Relaxed structures: P-3m1 MgO2H2(0001) on P63/mmc MoS2(0001)

1 cell of MgO2H2(0001) on 1 of MoS2(0001), with [1-210] along [11-20]; the film is strained by +1.8% and +1.8% in the plane and −0.4% along its normal. The learned potential PET-MAD placed the film on the substrate, for up to three pairs of terminations. DFT then relaxed up to 6 Å on each side of the interface, with the rest of the substrate held and the rest of the film rigid, and the same atoms of each slab alone.

The interface (8 H, 4 Mg, 4 Mo, 8 O and 8 S atoms), relaxed in r2SCAN+rVV10:
32
Lattice="3.1748 0 0 -1.5874 2.7494 0 0 0 56" pbc="T T F"
S 1.586 0.918 7.289
Mo -0.002 1.833 8.845
S 1.585 0.918 10.4
S 0 1.833 13.45
Mo 1.587 0.916 15.006
S 0 1.833 16.562
S 1.587 0.916 19.651
Mo 0 1.833 21.207
S 1.587 0.916 22.763
S 1.589 2.744 25.814
Mo 0.002 1.827 27.366
S 1.589 2.744 28.921
H 0.008 1.819 31.035
O 0.009 1.821 31.992
Mg 1.596 0.904 33.004
O -1.579 2.737 34.034
H -1.579 2.736 34.996
H 0.01 1.82 35.602
O 0.01 1.82 36.563
Mg 1.598 0.903 37.589
O -1.577 2.736 38.615
H -1.577 2.736 39.58
H 0.01 1.82 40.154
O 0.01 1.82 41.12
Mg 1.598 0.903 42.145
O -1.577 2.736 43.171
H -1.577 2.736 44.137
H 0.014 1.819 44.76
O 0.017 1.822 45.72
Mg 1.603 0.904 46.753
O -1.572 2.738 47.762
H -1.565 2.739 48.718

The strained slab of P-3m1 MgO2H2(0001) alone (8 H, 4 Mg and 8 O atoms), relaxed in r2SCAN+rVV10:
20
Lattice="3.1748 0 0 -1.5874 2.7494 0 0 0 30.72" pbc="T T F"
H 0.014 1.814 6.507
O 0.013 1.815 7.464
Mg 1.6 0.899 8.482
O -1.575 2.732 9.512
H -1.576 2.733 10.473
H 0.01 1.819 11.095
O 0.011 1.819 12.057
Mg 1.599 0.903 13.082
O -1.576 2.736 14.108
H -1.576 2.736 15.074
H 0.011 1.819 15.647
O 0.011 1.819 16.613
Mg 1.599 0.903 17.639
O -1.576 2.736 18.664
H -1.576 2.736 19.63
H 0.015 1.818 20.253
O 0.018 1.822 21.213
Mg 1.604 0.904 22.246
O -1.571 2.737 23.256
H -1.564 2.738 24.211
